Relaxed surfaces of TcCaSc22Se24S24 (P1)

Miller indices refer to the conventional cell with roughly a = 11.6 Å, b = 10.3 Å, c = 14.0 Å, alpha = 71.6°, beta = 77.7°, gamma = 88.0°. A slab's termination, or an adsorbate's site, needn't be the most stable one. Unless it was free, the lattice is the bulk crystal's, which may come from another functional.

A (011) slab (2 Ca, 48 S, 44 Sc, 48 Se and 2 Tc atoms, net moment 6 μB), relaxed in r2SCAN with the first 72 atoms held:
144
Lattice="11.6673 0 0 2.6416 14.2684 0 0 0 32.1609" pbc="T T F"
S 2.82 1.24 12.434
S 6.739 1.226 12.424
S 11.84 8.132 12.376
S 4.294 8.189 12.412
S 8.024 8.201 12.429
S 10.635 1.224 12.492
Se 2.114 5.255 12.848
Se 6.015 5.21 12.887
Se 9.832 5.223 12.856
Se 7.305 12.544 12.886
Sc 4.803 2.699 13.131
Sc 0.945 2.776 13.125
Sc 8.658 2.756 13.114
Sc 6.15 9.739 13.124
Se 3.279 12.675 13.136
Sc 10.011 9.6 13.165
Ca 2.202 9.816 13.198
Se 11.416 12.661 13.18
Sc 4.14 6.621 14.508
Sc 7.978 6.569 14.537
Sc 11.893 6.586 14.508
Sc 5.413 13.832 14.518
Sc 9.26 13.804 14.505
Tc 13.205 14.125 14.483
Se 8.114 11.168 14.659
Se 4.36 11.261 14.716
Se 6.823 4.023 14.806
Se 2.924 4.056 14.762
Se 10.706 4.072 14.76
Se 11.712 10.957 14.807
S 0.795 1.149 15.245
S 4.74 1.069 15.232
S 8.655 1.116 15.221
S 9.939 8.029 15.242
S 6.095 8.111 15.228
S 2.197 7.982 15.278
S 13.452 13.283 16.883
S 4.418 6.121 17.145
S 5.682 13.326 17.107
S 9.575 13.306 17.075
S 8.239 6.145 17.184
S 12.087 6.127 17.163
Se 3.669 10.207 17.5
Se 11.388 10.203 17.541
Se 7.511 10.27 17.53
Se 2.239 3.103 17.604
Se 6.177 3.139 17.645
Se 10.033 3.175 17.65
Sc 1.118 0.518 17.811
Sc 5.028 0.532 17.827
Sc 8.93 0.502 17.791
Sc 2.448 7.574 17.826
Sc 6.328 7.669 17.845
Sc 10.213 7.622 17.88
Sc 13.383 11.522 19.016
Sc 12.034 4.492 19.24
Sc 5.599 11.601 19.155
Sc 9.491 11.606 19.152
Sc 4.288 4.478 19.261
Sc 8.153 4.505 19.261
Se 7.045 1.811 19.427
Se 10.86 1.762 19.386
Se 3.115 1.853 19.438
Se 4.449 9.044 19.44
Se 8.318 9.059 19.437
Se 12.265 9.015 19.457
S 11.527 13.036 19.81
S 3.613 13.055 19.836
S 2.362 5.966 19.85
S 7.577 13.092 19.866
S 6.244 6.021 19.956
S 10.14 6.03 20.01
S 10.405 3.506 7.618
S 2.632 3.469 7.74
S 6.512 3.471 7.725
S 4.03 10.589 7.759
S 7.894 10.609 7.808
S 11.723 10.59 7.756
Se 0.401 0.141 7.887
Se 4.265 0.235 8
Se 8.169 0.24 8.012
Se 1.606 7.306 7.973
Se 5.522 7.334 7.987
Se 9.409 7.365 7.98
Sc 4.575 4.746 8.645
Sc 8.453 4.746 8.617
Sc 12.35 4.734 8.629
Sc 13.711 11.82 8.616
Sc 5.936 11.884 8.675
Sc 9.837 11.864 8.717
Sc 10.382 1.701 9.417
Sc 2.63 1.715 9.695
Sc 6.518 1.721 9.696
Sc 4.011 8.822 9.775
Sc 7.898 8.841 9.767
Sc 11.754 8.805 9.751
Se 10.322 6.359 9.947
Se 3.901 13.554 9.95
Se 2.566 6.388 9.965
Se 6.493 6.38 9.954
Se 7.814 13.547 10.003
Se 11.745 13.52 9.984
S 0.593 3.072 10.505
S 4.563 3.136 10.548
S 8.511 3.088 10.493
S 2.035 10.232 10.498
S 5.934 10.284 10.593
S 9.826 10.294 10.65
S 5.825 11.195 21.748
S 9.759 11.165 21.737
S 13.667 11.189 21.727
S 8.372 3.91 21.761
S 12.223 3.943 21.766
S 4.592 3.97 21.793
Se 10.405 0.749 22.319
Se 2.644 0.77 22.28
Se 7.86 7.99 22.299
Se 6.542 0.707 22.361
Se 3.907 8.166 22.386
Sc 11.681 12.629 22.547
Sc 10.275 5.286 22.57
Sc 6.481 5.396 22.631
Se 11.837 7.867 22.573
Sc 7.782 12.576 22.563
Sc 3.897 12.664 22.581
Ca 2.533 5.565 22.814
Tc 1.989 9.651 23.543
Sc 9.734 9.555 23.633
Sc 0.628 2.382 23.685
Sc 4.486 2.394 23.694
Sc 8.385 2.36 23.723
Sc 5.855 9.608 23.661
Se 8.71 6.872 24.24
Se 4.921 7.055 24.264
Se 6.131 13.967 24.254
Se 13.964 14.07 24.323
Se 10.116 14.043 24.36
S 11.793 10.857 24.454
S 6.459 3.653 24.605
S 10.325 3.666 24.592
S 3.763 10.82 24.558
S 7.824 10.837 24.578
Se 12.827 7.538 24.721
S 2.55 3.448 24.756

A (011) slab (2 Ca, 48 S, 44 Sc, 48 Se and 2 Tc atoms, net moment 6 μB), relaxed in r2SCAN with the first 72 atoms held:
144
Lattice="11.6673 0 0 2.6416 14.2684 0 0 0 32.027" pbc="T T F"
S 10.435 3.331 12.017
S 2.664 3.374 12.241
S 6.558 3.353 12.209
S 4.042 10.437 12.279
S 11.711 10.443 12.297
S 7.863 10.461 12.318
Se 0.652 0.255 12.634
Se 4.494 0.317 12.664
Se 8.37 0.251 12.675
Se 1.863 7.419 12.738
Se 5.802 7.455 12.779
Se 9.657 7.491 12.784
Sc 8.555 4.818 12.925
Sc 12.409 4.834 12.945
Sc 4.652 4.848 12.961
Sc 9.837 11.938 13.014
Sc 13.74 11.89 12.96
Sc 5.952 11.985 12.979
Sc 10.366 1.569 14.15
Sc 2.581 1.648 14.289
Sc 6.474 1.653 14.286
Sc 3.912 8.794 14.395
Sc 7.777 8.821 14.395
Sc 11.658 8.808 14.374
Se 10.484 6.078 14.52
Se 6.67 6.127 14.561
Se 2.739 6.169 14.572
Se 11.889 13.331 14.591
Se 4.073 13.36 14.574
Se 7.942 13.375 14.571
S 8.51 3.084 14.944
S 0.595 3.103 14.97
S 4.56 3.139 15
S 1.986 10.282 14.984
S 5.868 10.337 15.09
S 9.764 10.346 15.144
S 2.82 1.24 16.941
S 6.739 1.226 16.931
S 11.84 8.132 16.883
S 4.294 8.189 16.918
S 8.024 8.201 16.935
S 10.635 1.224 16.999
Se 6.015 5.21 17.394
Se 9.832 5.223 17.363
Se 2.114 5.255 17.355
Se 7.305 12.544 17.393
Sc 4.803 2.699 17.638
Sc 0.945 2.776 17.632
Sc 8.658 2.756 17.621
Sc 6.15 9.739 17.631
Se 3.279 12.675 17.643
Sc 10.011 9.6 17.671
Ca 2.202 9.816 17.704
Se 11.416 12.661 17.686
Sc 4.14 6.621 19.015
Sc 7.978 6.569 19.043
Sc 11.893 6.586 19.015
Sc 5.413 13.832 19.025
Sc 9.26 13.804 19.011
Tc 13.205 14.125 18.989
Se 8.114 11.168 19.166
Se 4.36 11.261 19.222
Se 6.823 4.023 19.313
Se 2.924 4.056 19.268
Se 10.706 4.072 19.267
Se 11.712 10.957 19.313
S 4.74 1.069 19.738
S 8.655 1.116 19.728
S 9.939 8.029 19.749
S 6.095 8.111 19.735
S 0.795 1.149 19.752
S 2.197 7.982 19.785
S 11.383 12.47 7.478
S 3.923 12.623 7.511
Se 3.791 2.295 7.609
S 6.351 5.632 7.596
S 10.238 5.642 7.618
S 2.435 5.668 7.565
S 7.593 12.597 7.552
Se 9.178 9.409 7.743
Se 13.209 9.512 7.827
Se 5.405 9.461 7.891
Se 11.879 2.729 8.183
Se 8.421 2.832 8.205
Ca 13.437 14.072 8.284
Sc 5.712 13.965 8.438
Sc 4.375 6.895 8.501
Sc 8.204 7.007 8.483
Sc 12.243 6.991 8.495
Sc 9.58 13.731 8.459
Se 5.119 1.549 9.44
Sc 2.419 3.806 9.523
Tc 10.217 4.214 9.533
Sc 7.617 10.913 9.53
Sc 3.79 11.047 9.522
Sc 11.602 10.972 9.542
Sc 6.416 4.001 9.638
Se 8.626 1.115 9.834
Se 2.411 8.541 9.843
Se 10.17 8.58 9.76
Se 1.158 1.357 9.895
Se 6.279 8.479 9.9
S 4.361 5.3 10.39
S 12.132 5.416 10.418
S 8.349 5.483 10.449
S 9.565 12.297 10.414
S 13.497 12.342 10.399
S 5.74 12.415 10.409
S 13.383 13.338 21.387
S 4.398 6.144 21.612
S 12.098 6.127 21.624
S 8.226 6.163 21.638
S 5.62 13.387 21.584
S 9.524 13.379 21.564
Se 3.783 10.025 22.093
Se 7.634 10.084 22.111
Se 11.485 10.059 22.099
Se 2.437 2.883 22.216
Se 6.36 2.914 22.198
Se 10.222 2.924 22.197
Sc 0.983 0.483 22.413
Sc 4.916 0.516 22.445
Sc 8.826 0.505 22.44
Sc 2.404 7.541 22.412
Sc 6.289 7.616 22.469
Sc 10.178 7.569 22.476
Sc 13.385 11.658 23.317
Sc 5.611 11.71 23.438
Sc 9.506 11.721 23.432
Sc 4.349 4.574 23.535
Sc 12.106 4.559 23.537
Sc 8.211 4.578 23.552
Se 4.658 9.12 24.134
Se 8.534 9.108 24.109
Se 12.446 9.072 24.083
Se 11.115 1.924 24.18
Se 3.4 1.996 24.218
Se 7.27 1.965 24.198
S 3.613 12.95 24.295
S 11.499 12.954 24.307
S 2.391 5.822 24.419
S 7.561 12.966 24.364
S 6.277 5.845 24.455
S 10.166 5.828 24.455

A (010) slab (2 Ca, 48 S, 44 Sc, 48 Se and 2 Tc atoms, net moment 6 μB), relaxed in r2SCAN with the first 72 atoms held:
144
Lattice="11.6673 0 0 3.0173 13.6711 0 0 0 32.5345" pbc="T T F"
S 0.795 0.207 12.336
S 8.655 0.166 12.342
S 4.74 0.139 12.381
S 2.362 6.871 12.386
S 6.244 6.983 12.425
S 10.14 7.027 12.459
Se 7.68 10.168 12.589
Se 2.239 3.247 12.714
Se 6.177 3.301 12.719
Se 10.033 3.331 12.698
Se 3.655 10.436 12.681
Se 11.792 10.455 12.722
Tc 13.581 12.414 12.667
Sc 5.789 12.226 12.894
Sc 9.636 12.196 12.903
Sc 4.288 5.384 12.978
Sc 8.153 5.404 12.959
Sc 12.034 5.379 12.953
Sc 1.118 1.507 14.636
Sc 5.028 1.528 14.638
Sc 8.93 1.481 14.633
Sc 6.526 8.29 14.685
Ca 2.578 8.396 14.686
Sc 10.387 8.216 14.81
Se 8.489 10.383 14.823
Se 4.736 10.489 14.8
Se 10.86 3.492 14.93
Se 3.115 3.594 14.907
Se 7.045 3.556 14.927
S 13.828 13.447 14.992
Se 12.087 10.33 15.075
S 6.057 13.632 15.126
S 9.951 13.595 15.116
S 12.216 6.607 15.242
S 4.67 6.673 15.229
S 8.4 6.693 15.233
S 0.971 1.635 17.298
S 8.885 1.603 17.292
S 4.936 1.682 17.295
S 6.471 8.547 17.333
S 10.315 8.497 17.4
S 2.573 8.488 17.458
Se 4.045 11.631 17.55
Se 7.887 11.697 17.529
Se 2.489 4.836 17.558
Se 6.391 4.831 17.618
Se 10.208 4.819 17.587
Se 11.763 11.656 17.582
Sc 2.957 0.109 17.799
Sc 6.85 0.11 17.794
Sc 4.515 6.969 17.831
Sc 13.759 13.627 17.752
Sc 12.268 6.944 17.854
Sc 8.353 6.95 17.887
Sc 1.321 3.222 19.46
Sc 5.179 3.17 19.517
Sc 9.034 3.2 19.466
Sc 6.704 10.02 19.541
Sc 2.824 9.938 19.593
Sc 10.589 10.01 19.599
Se 8.693 12.123 19.748
Se 3.3 5.276 19.773
Se 7.199 5.282 19.828
Se 11.082 5.286 19.762
Se 4.825 12.114 19.76
Se 12.641 12.104 19.792
S 3.196 1.63 20.009
S 7.115 1.613 20.012
S 11.011 1.658 20.063
S 4.794 8.413 20.093
S 12.463 8.429 20.102
S 8.615 8.457 20.105
S 11.661 11.85 7.548
Se 1.969 1.463 7.617
Se 9.724 1.479 7.588
S 2.416 5.024 7.592
S 6.307 5.029 7.572
S 10.181 5.072 7.58
S 3.826 11.831 7.565
S 7.742 11.863 7.551
Se 5.854 1.428 7.666
Se 3.503 8.263 7.705
Se 7.406 8.301 7.664
Se 11.332 8.334 7.72
Sc 4.361 3.695 8.342
Sc 8.251 3.715 8.345
Sc 12.116 3.715 8.319
Sc 13.557 10.446 8.318
Sc 5.797 10.509 8.312
Sc 9.679 10.529 8.306
Sc 11.675 13.522 9.546
Sc 3.954 13.509 9.56
Sc 7.822 13.477 9.635
Sc 2.461 6.592 9.717
Sc 6.35 6.638 9.655
Sc 10.235 6.652 9.685
Se 2.796 1.932 9.817
Se 6.708 1.945 9.842
Se 10.572 1.935 9.778
Se 4.37 8.732 9.878
Se 12.153 8.735 9.935
Se 8.236 8.764 9.867
S 5.85 12.005 10.305
S 9.777 11.998 10.308
S 13.64 12.037 10.304
S 4.426 5.11 10.372
S 12.132 5.122 10.36
S 8.286 5.155 10.374
S 8.994 3.499 22.042
S 1.118 3.551 22.026
S 5.051 3.497 22.093
S 2.812 10.326 22.148
S 6.666 10.327 22.124
S 10.48 10.387 22.135
Se 7.976 13.618 22.447
Tc 10.926 2.093 22.497
Se 6.62 6.718 22.573
Se 1.004 0.148 22.655
Sc 12.511 8.914 22.695
Sc 6.945 1.94 22.777
Sc 3.088 1.981 22.819
Se 2.601 6.67 22.82
Sc 4.719 8.844 22.921
Sc 8.544 8.786 22.858
Se 9.13 0.187 23.042
Se 10.622 6.736 23.018
Sc 5.201 4.925 24.142
Sc 9.095 4.72 24.235
Sc 1.14 4.763 24.201
Sc 6.821 11.67 24.207
Sc 10.665 11.501 24.367
Ca 2.772 11.71 24.546
Se 5.841 0.085 24.656
S 10.971 3.001 24.679
Se 2.115 0.252 24.756
Se 7.437 6.908 24.804
S 7.074 3.42 24.865
S 3.174 3.579 24.872
Se 3.734 7.155 24.854
S 12.398 9.877 24.944
S 8.669 10.196 24.989
S 5.016 10.262 25.006
Se 11.003 6.448 25.351
Se 12.27 13.522 25.387
